Crystal record: ReNiB2 (Amm2)

This crystal was modelled from MnFeB2 (Amm2; itself a constructed crystal) by replacing Mn by Re, then replacing Fe by Ni.

The geometry is from r2SCAN (our DFT code, 500 eV cutoff) under symmetry constraints. Values from the hybrid HSE06 (our DFT code), PBEsol (our DFT code) and the machine-learned potential MACE-MPA-0 follow a separate relaxation.

Computing times, on virtual CPUs of a shared AMD EPYC server
Method | k-points | One run
r2SCAN (our DFT code) | 13×14×14 | 83 s on 1 CPU
r2SCAN (VASP) | 13×14×14 | not given
PBEsol (our DFT code) | 13×14×14 | 34 s on 1 CPU
r2SCAN+rVV10 (our DFT code) | 13×14×14 | 33 s on 1 CPU
TM (VASP) | 13×14×14 | not given
HSE06 (our DFT code) | 11×11×11 | 39 s on 4 CPUs
HSEsol (our DFT code) | 11×11×11 | 40 s on 4 CPUs
MACE-MPA-0 | n/a | under 1 s on 1 CPU
PBEsol+DMFT (w2dynamics) | 16×16×16 | not given
One run is the wall time to compute the 4-atom cell from scratch, at fixed geometry with those k-points, plus any analysis of its bands, orbitals and charges, which differs between methods. DMFT's k-points and times are for primitive cells, which can have fewer atoms, and one run covers its bands and all the iterations of its loop.

The properties listed below are for a state with no moment on Ni. The Fermi velocity is from interpolated bands, which at times puts it 10 to 20% too low. HSE06 tends to make a metal's bands too wide and its moments too large, so a GGA is often nearer to measurement. The density of states is a broadened average over interpolated bands, and can be 20% or more from the value at the Fermi level itself.

data_ReNiB2
_symmetry_space_group_name_H-M 'Amm2'
_symmetry_Int_Tables_number 38
_cell_length_a 3.085
_cell_length_b 3.047
_cell_length_c 7.696
_cell_angle_alpha 90
_cell_angle_beta 90
_cell_angle_gamma 90
loop_
_atom_site_label
_atom_site_fract_x
_atom_site_fract_y
_atom_site_fract_z
B1 0 0 0.7148
B2 0.5 0 0.5764
Re1 0 0 0.999
Ni1 0.5 0 0.2798

Property | r2SCAN | HSE06 | PBEsol | MACE-MPA-0
Formation energy (eV/atom) | −0.213 | −0.232 | −0.249 | −0.158
Volume per atom (Å³) | 9.04 | 8.97 | 8.98 | 8.96
Bulk modulus (GPa) | n/a | 339 | 333 | 260
Density of states at E_F (states/eV per atom) | 0.29 | 0.21 | 0.31 | n/a
Shear modulus (GPa) | n/a | 143 | 134 | 84
Debye temperature from elasticity (K) | n/a | 546 | 529 | 421
Highest phonon at Γ (cm⁻¹) | 692 | 697 | 697 | 502
Mean Fermi velocity (10⁵ m/s) | 4.1 | 5.4 | 3.8 | n/a

It has no band gap in r2SCAN, and the states at the Fermi level are mainly Re d and Ni d. It has none in HSE06 or HSEsol either. Dynamical mean-field theory (PBEsol+DMFT in w2dynamics; U = 8.5 eV and J = 0.93 eV on Ni d) describes the paramagnet at 600 K. Such results depend on U and J. The paramagnet is a Fermi liquid. It has a mass enhancement of 1.1 and no large unscreened d moment.

At 0 K, r2SCAN finds no imaginary vibration at the zone centre.